Relaxed structures from a DFT study of Sn on Ru's site at the basal ⟨a⟩ edge dislocation in Ru (P63/mmc)

They can include metastable forms and reference structures, such as a clean host or a free molecule. Learned potentials proposed many of the starting structures, and made any amorphous part.

The defect in the dipole's cell (Ru743Sn), relaxed in PBEsol with the first 500 atoms held:
744
Lattice="41.8698 0 0 0.0729 25.5336 2.3305 0 0 9.3219" pbc="T T T"
Ru 9.901 5.577 0.554
Ru 4.471 1.298 0.74
Ru 15.733 1.311 0.733
Ru 7.262 1.406 0.698
Ru 10.095 1.443 0.69
Ru 12.938 1.419 0.696
Ru 4.173 5.471 0.749
Ru 16.022 5.474 0.738
Ru 7.103 5.578 0.681
Ru 13.245 5.621 0.669
Ru 21.319 1.009 0.784
Ru 40.768 1.008 0.784
Ru 1.676 1.15 0.764
Ru 18.534 1.159 0.763
Ru 26.981 4.971 0.786
Ru 35.134 4.976 0.785
Ru 24.264 5.072 0.781
Ru 37.849 5.077 0.781
Ru 21.541 5.201 0.775
Ru 40.57 5.202 0.775
Ru 1.43 5.335 0.768
Ru 18.815 5.339 0.767
Ru 8.628 3.496 1.405
Ru 11.547 3.532 1.365
Ru 0.19 3.17 1.537
Ru 20.036 3.173 1.536
Ru 2.963 3.311 1.514
Ru 17.249 3.324 1.504
Ru 5.788 3.47 1.456
Ru 14.428 3.473 1.461
Ru 31.063 7.032 1.546
Ru 25.691 7.139 1.548
Ru 28.376 7.061 1.546
Ru 33.751 7.065 1.547
Ru 36.436 7.144 1.549
Ru 23.187 11.537 1.545
Ru 38.963 11.541 1.546
Ru 22.799 3.031 1.552
Ru 39.3 3.033 1.553
Ru 23.013 7.254 1.551
Ru 39.115 7.257 1.551
Ru 20.35 7.39 1.56
Ru 41.782 7.389 1.557
Ru 2.553 7.53 1.575
Ru 17.712 7.539 1.58
Ru 5.15 7.698 1.622
Ru 15.136 7.723 1.636
Ru 20.576 11.691 1.563
Ru 41.578 11.687 1.561
Ru 2.316 11.837 1.58
Ru 17.971 11.848 1.583
Ru 4.92 11.984 1.602
Ru 15.368 11.998 1.605
Ru 7.533 12.089 1.621
Ru 10.146 12.115 1.636
Ru 12.755 12.094 1.623
Ru 20.738 16.004 1.55
Ru 41.43 16 1.55
Ru 2.19 16.139 1.56
Ru 18.112 16.15 1.561
Ru 4.835 16.262 1.568
Ru 7.493 16.35 1.574
Ru 15.468 16.273 1.569
Ru 10.153 16.38 1.577
Ru 12.812 16.356 1.575
Ru 7.663 7.888 1.708
Ru 12.62 7.874 1.74
Ru 10.159 7.818 1.769
Ru 11.422 5.6 2.842
Ru 8.68 5.588 2.918
Ru 8.665 1.425 3.028
Ru 11.523 1.447 3.008
Ru 14.332 1.374 3.049
Ru 5.598 5.536 3.048
Ru 0.287 1.079 3.105
Ru 19.927 1.083 3.104
Ru 3.072 1.224 3.084
Ru 17.135 1.235 3.081
Ru 5.876 1.366 3.051
Ru 28.34 4.937 3.118
Ru 33.775 4.941 3.117
Ru 25.622 5.018 3.114
Ru 36.492 5.023 3.114
Ru 22.904 5.135 3.109
Ru 39.209 5.138 3.109
Ru 0.062 5.268 3.103
Ru 20.179 5.269 3.102
Ru 2.804 5.402 3.094
Ru 17.424 5.408 3.087
Ru 14.637 5.551 3.055
Ru 28.409 9.181 3.082
Ru 31.069 9.156 3.08
Ru 33.728 9.185 3.083
Ru 25.753 9.265 3.088
Ru 36.386 9.271 3.089
Ru 23.11 9.389 3.096
Ru 39.031 9.393 3.096
Ru 20.483 9.535 3.108
Ru 41.662 9.532 3.106
Ru 2.405 9.682 3.123
Ru 17.877 9.694 3.126
Ru 20.646 13.848 3.094
Ru 41.514 13.845 3.095
Ru 2.259 13.991 3.11
Ru 18.035 14.002 3.112
Ru 4.883 14.128 3.126
Ru 15.413 14.139 3.127
Ru 7.516 14.218 3.138
Ru 12.781 14.225 3.141
Ru 10.149 14.255 3.145
Ru 2.106 18.274 3.105
Ru 18.208 18.285 3.106
Ru 4.784 18.389 3.108
Ru 15.529 18.399 3.109
Ru 7.47 18.469 3.11
Ru 10.157 18.503 3.111
Ru 12.845 18.476 3.11
Ru 1.918 22.499 3.104
Ru 18.419 22.509 3.104
Ru 4.67 22.621 3.091
Ru 15.664 22.633 3.09
Ru 7.418 22.709 3.08
Ru 10.166 22.745 3.076
Ru 12.916 22.717 3.08
Ru 4.992 9.849 3.151
Ru 15.295 9.866 3.158
Ru 7.577 9.971 3.202
Ru 10.145 9.992 3.228
Ru 12.716 9.982 3.209
Ru 10.095 3.496 3.707
Ru 12.965 3.523 3.729
Ru 4.374 3.387 3.818
Ru 15.847 3.402 3.819
Ru 7.219 3.535 3.766
Ru 6.004 24.78 3.836
Ru 14.339 24.794 3.835
Ru 8.776 24.852 3.818
Ru 11.563 24.857 3.816
Ru 24.178 2.965 3.89
Ru 37.924 2.969 3.89
Ru 21.42 3.101 3.875
Ru 40.679 3.101 3.876
Ru 1.574 3.241 3.858
Ru 18.645 3.248 3.851
Ru 29.719 7.038 3.877
Ru 32.407 7.041 3.877
Ru 27.032 7.095 3.877
Ru 35.094 7.098 3.878
Ru 24.351 7.192 3.88
Ru 37.776 7.198 3.88
Ru 21.679 7.32 3.885
Ru 40.451 7.322 3.884
Ru 1.236 7.458 3.894
Ru 19.028 7.463 3.896
Ru 3.858 7.61 3.922
Ru 16.419 7.627 3.931
Ru 24.496 11.463 3.868
Ru 37.652 11.47 3.869
Ru 21.881 11.614 3.884
Ru 40.271 11.614 3.884
Ru 1.012 11.762 3.901
Ru 19.273 11.769 3.903
Ru 3.618 11.914 3.922
Ru 16.671 11.926 3.925
Ru 6.225 12.043 3.942
Ru 14.065 12.057 3.946
Ru 0.873 16.07 3.886
Ru 19.427 16.079 3.886
Ru 3.511 16.205 3.895
Ru 16.792 16.215 3.895
Ru 6.163 16.311 3.901
Ru 14.141 16.321 3.902
Ru 8.823 16.374 3.906
Ru 11.482 16.376 3.906
Ru 0.649 20.329 3.881
Ru 19.677 20.339 3.882
Ru 3.369 20.455 3.876
Ru 16.955 20.466 3.876
Ru 6.086 20.557 3.871
Ru 8.803 20.618 3.868
Ru 11.521 20.618 3.868
Ru 14.239 20.567 3.871
Ru 0.451 24.524 3.873
Ru 19.899 24.53 3.872
Ru 3.228 24.663 3.855
Ru 17.116 24.674 3.852
Ru 6.408 7.809 3.983
Ru 13.884 7.835 4.021
Ru 8.841 12.116 3.961
Ru 11.449 12.112 3.962
Ru 8.9 7.882 4.086
Ru 11.399 7.853 4.086
Ru 10.269 5.571 5.209
Ru 13.051 5.58 5.301
Ru 21.319 1.009 5.445
Ru 40.768 1.008 5.445
Ru 1.677 1.151 5.426
Ru 18.533 1.158 5.423
Ru 4.471 1.296 5.399
Ru 15.732 1.314 5.398
Ru 7.263 1.408 5.362
Ru 10.099 1.441 5.35
Ru 12.938 1.415 5.354
Ru 26.981 4.971 5.446
Ru 35.133 4.976 5.447
Ru 24.264 5.072 5.442
Ru 37.85 5.078 5.442
Ru 21.542 5.2 5.436
Ru 40.57 5.203 5.437
Ru 1.424 5.335 5.429
Ru 18.805 5.34 5.428
Ru 4.2 5.466 5.408
Ru 16.055 5.485 5.403
Ru 6.974 5.611 5.356
Ru 27.08 9.217 5.416
Ru 29.738 9.161 5.411
Ru 32.398 9.161 5.412
Ru 35.058 9.222 5.416
Ru 24.429 9.324 5.422
Ru 37.711 9.328 5.423
Ru 21.794 9.461 5.431
Ru 40.349 9.462 5.431
Ru 1.101 9.605 5.444
Ru 19.177 9.613 5.447
Ru 21.949 13.77 5.415
Ru 40.21 13.77 5.416
Ru 0.951 13.918 5.433
Ru 19.341 13.926 5.434
Ru 3.57 14.062 5.449
Ru 0.77 18.21 5.434
Ru 19.542 18.219 5.433
Ru 3.444 18.335 5.437
Ru 16.87 18.346 5.438
Ru 6.126 18.435 5.439
Ru 14.188 18.442 5.44
Ru 8.813 18.493 5.441
Ru 11.502 18.498 5.441
Ru 0.54 22.431 5.442
Ru 19.799 22.439 5.442
Ru 3.295 22.563 5.428
Ru 17.041 22.574 5.428
Ru 6.044 22.671 5.416
Ru 8.793 22.734 5.408
Ru 11.54 22.739 5.406
Ru 14.29 22.681 5.415
Ru 3.703 9.761 5.466
Ru 16.585 9.782 5.469
Ru 6.28 9.925 5.505
Ru 14.003 9.938 5.516
Ru 16.725 14.076 5.45
Ru 6.198 14.183 5.463
Ru 8.833 14.246 5.474
Ru 14.098 14.19 5.466
Ru 11.465 14.251 5.474
Ru 8.864 9.995 5.552
Ru 11.425 9.997 5.553
Ru 8.654 3.524 6.037
Ru 5.778 3.46 6.131
Ru 11.563 3.492 6.06
Ru 14.411 3.491 6.104
Ru 10.173 24.868 6.145
Ru 22.8 3.03 6.213
Ru 39.301 3.033 6.214
Ru 0.189 3.17 6.199
Ru 20.034 3.174 6.195
Ru 2.968 3.313 6.171
Ru 17.253 3.323 6.17
Ru 31.063 7.032 6.207
Ru 25.691 7.139 6.209
Ru 28.375 7.061 6.207
Ru 33.75 7.065 6.208
Ru 36.436 7.144 6.209
Ru 23.013 7.254 6.212
Ru 39.115 7.258 6.212
Ru 20.35 7.39 6.219
Ru 41.782 7.389 6.219
Ru 2.556 7.528 6.234
Ru 17.717 7.541 6.242
Ru 23.187 11.538 6.206
Ru 38.963 11.541 6.207
Ru 20.576 11.691 6.224
Ru 41.578 11.687 6.222
Ru 2.316 11.837 6.241
Ru 17.971 11.849 6.244
Ru 20.739 16.005 6.21
Ru 41.43 15.999 6.211
Ru 2.19 16.139 6.221
Ru 18.112 16.15 6.222
Ru 4.835 16.262 6.229
Ru 7.493 16.349 6.235
Ru 15.468 16.273 6.23
Ru 10.152 16.38 6.238
Ru 12.812 16.356 6.235
Ru 2.01 20.394 6.209
Ru 18.316 20.404 6.209
Ru 4.727 20.509 6.204
Ru 15.597 20.52 6.204
Ru 7.445 20.594 6.2
Ru 10.162 20.626 6.198
Ru 12.879 20.6 6.2
Ru 21.291 24.456 6.213
Ru 40.931 24.453 6.213
Ru 1.84 24.595 6.194
Ru 18.507 24.604 6.193
Ru 4.617 24.726 6.174
Ru 15.727 24.736 6.174
Ru 7.388 24.823 6.159
Ru 12.949 24.831 6.153
Ru 5.148 7.696 6.282
Ru 15.139 7.734 6.302
Ru 4.92 11.984 6.263
Ru 15.369 11.998 6.266
Ru 7.533 12.088 6.28
Ru 10.145 12.115 6.297
Ru 12.755 12.094 6.286
Ru 10.139 7.82 6.431
Ru 7.669 7.877 6.381
Ru 12.633 7.89 6.387
Ru 8.727 5.606 7.514
Ru 11.46 5.591 7.553
Ru 3.073 1.223 7.745
Ru 17.135 1.237 7.741
Ru 5.872 1.363 7.715
Ru 8.673 1.441 7.674
Ru 11.529 1.432 7.689
Ru 14.325 1.382 7.705
Ru 5.578 5.539 7.727
Ru 14.614 5.551 7.693
Ru 28.409 9.181 7.743
Ru 31.068 9.156 7.74
Ru 33.728 9.184 7.744
Ru 25.753 9.266 7.749
Ru 7.418 22.709 7.742
Ru 10.167 22.744 7.737
Ru 12.915 22.716 7.74
Ru 0.286 1.079 7.766
Ru 19.926 1.083 7.765
Ru 28.34 4.937 7.779
Ru 33.775 4.941 7.779
Ru 25.622 5.018 7.775
Ru 36.492 5.023 7.775
Ru 22.904 5.135 7.77
Ru 39.209 5.138 7.77
Ru 0.06 5.268 7.764
Ru 20.178 5.269 7.763
Ru 2.807 5.401 7.752
Ru 17.427 5.41 7.752
Ru 36.386 9.271 7.75
Ru 23.109 9.389 7.757
Ru 39.031 9.393 7.757
Ru 20.483 9.535 7.768
Ru 41.662 9.532 7.768
Ru 2.405 9.682 7.783
Ru 17.878 9.694 7.788
Ru 4.992 9.846 7.812
Ru 15.296 9.871 7.82
Ru 20.646 13.849 7.755
Ru 41.515 13.844 7.756
Ru 2.259 13.991 7.771
Ru 18.035 14.002 7.772
Ru 4.883 14.127 7.786
Ru 15.413 14.14 7.789
Ru 7.516 14.219 7.8
Ru 12.781 14.225 7.801
Ru 10.149 14.255 7.806
Ru 2.105 18.275 7.767
Ru 18.207 18.285 7.767
Ru 4.785 18.389 7.769
Ru 15.53 18.399 7.77
Ru 7.469 18.47 7.771
Ru 10.158 18.503 7.772
Ru 12.845 18.476 7.771
Ru 1.919 22.499 7.765
Ru 18.419 22.508 7.765
Ru 4.671 22.622 7.751
Ru 15.664 22.633 7.752
Ru 7.572 9.978 7.861
Ru 10.147 9.992 7.889
Ru 12.711 9.979 7.872
Ru 7.233 3.523 8.403
Ru 10.09 3.501 8.373
Ru 12.978 3.547 8.415
Ru 21.419 3.101 8.536
Ru 40.678 3.101 8.538
Ru 1.576 3.241 8.517
Ru 18.647 3.249 8.515
Ru 4.365 3.387 8.488
Ru 15.836 3.402 8.469
Ru 29.719 7.039 8.538
Ru 32.407 7.04 8.538
Ru 27.032 7.094 8.539
Ru 35.094 7.1 8.539
Ru 24.351 7.193 8.541
Ru 37.776 7.197 8.541
Ru 21.679 7.32 8.545
Ru 40.451 7.322 8.545
Ru 24.496 11.464 8.529
Ru 37.652 11.469 8.53
Ru 21.881 11.613 8.545
Ru 40.271 11.614 8.545
Ru 0.873 16.071 8.547
Ru 19.428 16.078 8.547
Ru 0.649 20.33 8.542
Ru 19.678 20.338 8.543
Ru 3.37 20.455 8.537
Ru 16.956 20.466 8.537
Ru 6.086 20.557 8.532
Ru 8.803 20.615 8.529
Ru 11.521 20.622 8.529
Ru 14.238 20.566 8.532
Ru 0.45 24.524 8.534
Ru 19.899 24.531 8.533
Ru 3.229 24.663 8.515
Ru 17.116 24.675 8.513
Ru 6.003 24.781 8.498
Ru 8.778 24.85 8.479
Ru 14.338 24.793 8.495
Ru 11.565 24.858 8.479
Ru 24.178 2.964 8.551
Ru 37.923 2.969 8.551
Ru 1.237 7.458 8.554
Ru 19.03 7.463 8.559
Ru 3.858 7.607 8.583
Ru 16.42 7.631 8.595
Ru 1.012 11.762 8.562
Ru 19.273 11.769 8.564
Ru 3.618 11.912 8.583
Ru 16.671 11.928 8.587
Ru 6.224 12.047 8.604
Ru 8.841 12.112 8.62
Ru 11.449 12.118 8.625
Ru 14.064 12.053 8.607
Ru 3.511 16.204 8.556
Ru 16.792 16.216 8.557
Ru 6.163 16.312 8.562
Ru 14.141 16.32 8.564
Ru 8.823 16.373 8.567
Ru 11.483 16.377 8.567
Ru 6.411 7.811 8.66
Ru 13.888 7.837 8.66
Ru 8.905 7.877 8.739
Ru 11.405 7.865 8.753
Ru 27.08 9.218 10.076
Ru 29.738 9.159 10.072
Ru 32.398 9.162 10.073
Ru 35.058 9.221 10.077
Ru 24.429 9.323 10.083
Ru 37.71 9.328 10.084
Ru 21.794 9.461 10.093
Ru 40.349 9.461 10.092
Ru 1.102 9.605 10.105
Ru 19.177 9.613 10.107
Ru 3.701 9.763 10.126
Ru 16.581 9.779 10.133
Ru 21.949 13.771 10.076
Ru 40.21 13.77 10.077
Ru 0.951 13.918 10.094
Ru 19.341 13.926 10.095
Ru 3.57 14.063 10.11
Ru 16.725 14.075 10.112
Ru 6.198 14.181 10.124
Ru 8.833 14.248 10.134
Ru 11.465 14.249 10.136
Ru 14.098 14.192 10.126
Ru 0.77 18.21 10.094
Ru 19.542 18.219 10.095
Ru 3.444 18.335 10.098
Ru 16.87 18.346 10.099
Ru 6.126 18.434 10.101
Ru 14.188 18.444 10.101
Ru 8.813 18.495 10.102
Ru 11.502 18.497 10.102
Ru 0.54 22.431 10.102
Ru 19.8 22.439 10.104
Ru 3.295 22.563 10.089
Ru 17.041 22.575 10.089
Ru 6.044 22.671 10.077
Ru 8.793 22.735 10.068
Ru 11.541 22.739 10.069
Ru 14.289 22.68 10.076
Ru 6.283 9.923 10.167
Ru 14.004 9.938 10.177
Ru 8.863 10.001 10.21
Ru 11.424 9.991 10.218
Ru 4.617 24.724 10.837
Ru 15.725 24.739 10.833
Ru 7.392 24.823 10.816
Ru 12.953 24.833 10.817
Ru 10.167 24.869 10.807
Ru 2.01 20.394 10.87
Ru 18.316 20.404 10.87
Ru 4.728 20.509 10.865
Ru 15.597 20.52 10.865
Ru 7.445 20.593 10.861
Ru 10.162 20.626 10.859
Ru 12.88 20.6 10.861
Ru 21.292 24.456 10.874
Ru 40.932 24.453 10.874
Ru 1.84 24.595 10.855
Ru 18.506 24.604 10.854
Ru 29.662 0.646 0.811
Ru 26.876 0.747 0.806
Ru 32.431 0.652 0.811
Ru 35.221 0.758 0.805
Ru 24.095 0.874 0.796
Ru 37.997 0.879 0.796
Ru 29.7 4.909 0.785
Ru 32.413 4.913 0.785
Ru 28.436 11.302 1.526
Ru 31.072 11.272 1.521
Ru 33.71 11.306 1.527
Ru 25.806 11.4 1.535
Ru 36.341 11.408 1.536
Ru 28.505 15.55 1.492
Ru 31.076 15.499 1.466
Ru 33.656 15.545 1.5
Ru 25.931 15.688 1.525
Ru 36.227 15.702 1.528
Ru 23.345 15.85 1.541
Ru 38.818 15.852 1.543
Ru 28.309 2.812 1.567
Ru 31.05 2.763 1.569
Ru 33.795 2.818 1.566
Ru 25.556 2.907 1.561
Ru 36.547 2.914 1.561
Ru 31.07 17.586 2.928
Ru 31.078 13.391 3.049
Ru 28.608 17.651 3.015
Ru 33.547 17.671 3.006
Ru 31.042 0.634 3.142
Ru 28.275 0.682 3.143
Ru 33.826 0.696 3.14
Ru 25.487 0.806 3.132
Ru 36.607 0.813 3.132
Ru 22.705 0.943 3.12
Ru 39.384 0.944 3.119
Ru 31.057 4.905 3.113
Ru 28.46 13.432 3.054
Ru 33.694 13.438 3.058
Ru 25.852 13.542 3.064
Ru 36.302 13.551 3.067
Ru 23.252 13.694 3.079
Ru 38.905 13.697 3.081
Ru 26.087 17.835 3.053
Ru 36.078 17.852 3.061
Ru 23.501 18.004 3.088
Ru 38.674 18.007 3.092
Ru 20.868 18.146 3.1
Ru 41.313 18.14 3.101
Ru 23.929 22.228 3.132
Ru 38.286 22.23 3.131
Ru 21.171 22.369 3.116
Ru 41.04 22.365 3.115
Ru 29.549 21.989 3.172
Ru 32.692 21.998 3.184
Ru 26.742 22.097 3.16
Ru 35.487 22.104 3.153
Ru 29.789 15.502 3.809
Ru 32.368 15.511 3.811
Ru 27.215 15.602 3.838
Ru 34.943 15.616 3.845
Ru 29.681 2.78 3.899
Ru 32.421 2.785 3.897
Ru 26.935 2.851 3.894
Ru 35.169 2.86 3.893
Ru 27.12 11.342 3.86
Ru 29.754 11.279 3.853
Ru 32.391 11.281 3.854
Ru 35.027 11.348 3.863
Ru 24.64 15.77 3.864
Ru 37.519 15.779 3.866
Ru 22.044 15.927 3.877
Ru 40.121 15.926 3.878
Ru 27.845 19.922 3.947
Ru 34.388 19.921 3.945
Ru 25.128 20.072 3.899
Ru 37.073 20.077 3.897
Ru 22.384 20.201 3.889
Ru 39.817 20.198 3.888
Ru 31.115 24.005 3.935
Ru 28.269 24.12 3.922
Ru 33.974 24.134 3.918
Ru 25.46 24.247 3.899
Ru 36.77 24.255 3.899
Ru 22.673 24.389 3.888
Ru 39.552 24.389 3.887
Sn 31.109 19.909 4.038
Ru 29.848 17.581 5.318
Ru 32.312 17.594 5.312
Ru 29.7 4.909 5.445
Ru 32.414 4.909 5.445
Ru 29.768 13.399 5.381
Ru 32.386 13.402 5.381
Ru 27.154 13.479 5.388
Ru 34.999 13.491 5.392
Ru 24.552 13.618 5.403
Ru 37.603 13.623 5.404
Ru 27.35 17.739 5.353
Ru 34.809 17.764 5.38
Ru 24.805 17.926 5.408
Ru 37.367 17.932 5.414
Ru 22.19 18.077 5.425
Ru 39.989 18.074 5.427
Ru 29.664 0.646 5.475
Ru 26.881 0.74 5.467
Ru 32.433 0.653 5.474
Ru 35.218 0.754 5.465
Ru 24.097 0.873 5.457
Ru 37.997 0.878 5.456
Ru 28.161 22.008 5.508
Ru 34.075 22.028 5.494
Ru 25.326 22.159 5.474
Ru 36.893 22.165 5.474
Ru 22.551 22.298 5.454
Ru 39.663 22.297 5.451
Ru 31.118 21.968 5.614
Ru 28.504 15.542 6.149
Ru 31.081 15.486 6.143
Ru 28.308 2.809 6.226
Ru 31.051 2.772 6.231
Ru 33.795 2.817 6.227
Ru 25.557 2.906 6.22
Ru 36.548 2.914 6.22
Ru 28.436 11.302 6.186
Ru 31.073 11.268 6.184
Ru 33.71 11.308 6.188
Ru 25.806 11.4 6.196
Ru 36.341 11.407 6.197
Ru 33.652 15.558 6.156
Ru 25.93 15.685 6.188
Ru 36.229 15.698 6.19
Ru 23.345 15.849 6.201
Ru 38.818 15.853 6.203
Ru 35.7 20.014 6.25
Ru 23.745 20.134 6.224
Ru 38.456 20.134 6.223
Ru 21.029 20.269 6.217
Ru 41.17 20.263 6.216
Ru 26.872 24.167 6.237
Ru 35.364 24.18 6.237
Ru 24.065 24.317 6.224
Ru 38.163 24.321 6.223
Ru 32.985 19.861 6.339
Ru 26.506 20.006 6.251
Ru 29.688 24.044 6.274
Ru 32.547 24.077 6.251
Ru 29.238 19.833 6.365
Ru 31.041 17.653 7.61
Ru 28.459 13.43 7.715
Ru 31.076 13.393 7.71
Ru 33.693 13.435 7.717
Ru 25.852 13.543 7.726
Ru 36.301 13.553 7.728
Ru 23.252 13.694 7.74
Ru 38.905 13.697 7.742
Ru 28.596 17.631 7.659
Ru 33.55 17.645 7.672
Ru 26.086 17.838 7.718
Ru 36.069 17.854 7.726
Ru 23.5 18.004 7.749
Ru 31.046 0.638 7.805
Ru 28.271 0.686 7.796
Ru 33.823 0.701 7.801
Ru 25.487 0.808 7.792
Ru 36.609 0.818 7.789
Ru 22.705 0.942 7.781
Ru 39.384 0.943 7.781
Ru 31.057 4.902 7.776
Ru 38.674 18.005 7.75
Ru 20.868 18.146 7.761
Ru 41.313 18.14 7.763
Ru 32.644 21.974 7.841
Ru 26.732 22.089 7.818
Ru 35.488 22.095 7.821
Ru 23.938 22.227 7.794
Ru 38.281 22.231 7.789
Ru 21.17 22.369 7.777
Ru 41.04 22.364 7.777
Ru 29.66 21.889 7.884
Ru 27.12 11.345 8.521
Ru 29.754 11.278 8.515
Ru 32.391 11.28 8.515
Ru 35.026 11.352 8.523
Ru 29.792 15.508 8.469
Ru 32.36 15.514 8.472
Ru 27.212 15.599 8.506
Ru 34.939 15.618 8.508
Ru 24.64 15.769 8.524
Ru 37.52 15.777 8.527
Ru 22.044 15.928 8.538
Ru 40.12 15.926 8.539
Ru 39.808 20.199 8.549
Ru 22.675 24.388 8.548
Ru 39.55 24.389 8.548
Ru 29.68 2.781 8.56
Ru 32.422 2.786 8.56
Ru 26.934 2.854 8.554
Ru 35.171 2.862 8.554
Ru 27.885 19.935 8.61
Ru 34.228 19.974 8.611
Ru 25.129 20.071 8.564
Ru 37.095 20.07 8.561
Ru 22.385 20.202 8.55
Ru 31.121 24.021 8.603
Ru 28.293 24.09 8.575
Ru 33.961 24.121 8.576
Ru 25.462 24.246 8.561
Ru 36.769 24.253 8.559
Ru 31.463 19.87 8.715
Ru 29.865 17.62 9.932
Ru 29.766 13.402 10.041
Ru 32.386 13.408 10.044
Ru 32.293 17.612 9.965
Ru 27.354 17.744 10.024
Ru 34.803 17.759 10.024
Ru 27.155 13.48 10.053
Ru 34.999 13.486 10.052
Ru 24.552 13.618 10.063
Ru 37.602 13.625 10.065
Ru 24.808 17.928 10.067
Ru 37.365 17.937 10.073
Ru 22.19 18.076 10.087
Ru 39.987 18.073 10.089
Ru 25.33 22.161 10.138
Ru 36.891 22.163 10.132
Ru 22.551 22.299 10.114
Ru 39.662 22.298 10.113
Ru 31.119 21.894 10.246
Ru 28.151 22.014 10.167
Ru 34.078 22.05 10.172
Ru 29.255 19.836 10.947
Ru 32.959 19.865 10.94
Ru 26.506 20.006 10.916
Ru 35.699 20.011 10.899
Ru 23.744 20.135 10.885
Ru 38.456 20.136 10.886
Ru 21.029 20.269 10.877
Ru 41.169 20.263 10.876
Ru 29.696 24.061 10.905
Ru 32.531 24.061 10.908
Ru 26.866 24.178 10.898
Ru 35.373 24.194 10.898
Ru 24.065 24.318 10.885
Ru 38.161 24.322 10.884
